Computed properties of MgBiO3 (R-3)

The starting structure is a guess, made by putting other elements into another crystal's structure, and relaxing or resizing it with learned potentials.

Structure relaxed by HSE06 in a DFT program. Relaxed separately: r2SCAN, the machine-learned potential MACE-MPA-0 and r2SCAN+D4.

Computing times, on virtual CPUs of a shared AMD EPYC server
Method | k-points | One run
HSE06 | 4×4×4 | 50 s on 1 CPU
r2SCAN | 5×5×5 | 26 s on 1 CPU
r2SCAN+D4 | 5×5×5 | 15 s on 1 CPU
HISS | 3×3×3 | 52 s on 1 CPU
MACE-MPA-0 | n/a | under 1 s on 1 CPU
One run is the wall time to compute the 10-atom cell from scratch, at fixed geometry with those k-points, plus any analysis of its bands, orbitals and charges, which differs between methods. Semilocal runs correct the energies, forces and stresses of HSE06 and HISS for a coarse k-mesh, and a single run's time leaves them out.

Spin-orbit coupling is left out of the properties listed below, though the crystal holds Bi.

Property | Method and value
Band gap (eV) | HSE06 gives 2.01, r2SCAN gives 1.19, r2SCAN+D4 gives 1.22
Formation energy (eV/atom) | HSE06 gives −1.574, r2SCAN gives −1.753, MACE-MPA-0 gives −1.777
Volume per atom (Å³) | HSE06 gives 13.32, r2SCAN gives 13.47, MACE-MPA-0 gives 13.93, r2SCAN+D4 gives 13.37
Mean static permittivity | r2SCAN+D4 gives 21.5
Bulk modulus (GPa) | MACE-MPA-0 gives 126
Harmonic-mean electron mass (m_e) | r2SCAN gives 0.679, r2SCAN+D4 gives 0.682

In HSE06 the gap is indirect. The hybrid HISS in a DFT program disagrees on the band gap, giving 2.72 eV.

At 0 K, HSE06 finds no imaginary vibration at the zone centre.

The crystal is trigonal (R-3). Its primitive cell in POSCAR format:
MgBiO3
1.0
4.9858 2.7771 1.6034
4.9858 -2.7771 1.6034
4.9858 0 -3.2068
O Mg Bi
6 2 2
Direct
0.3873 0.8085 0.0754
0.6127 0.1915 0.9246
0.8085 0.0754 0.3873
0.1915 0.9246 0.6127
0.0754 0.3873 0.8085
0.9246 0.6127 0.1915
0.8007 0.8007 0.8007
0.1993 0.1993 0.1993
0 0 0
0.5 0.5 0.5

Mg has 6 O at 2.03 to 2.29 Å; Bi has 6 O at 2.10 to 2.34 Å.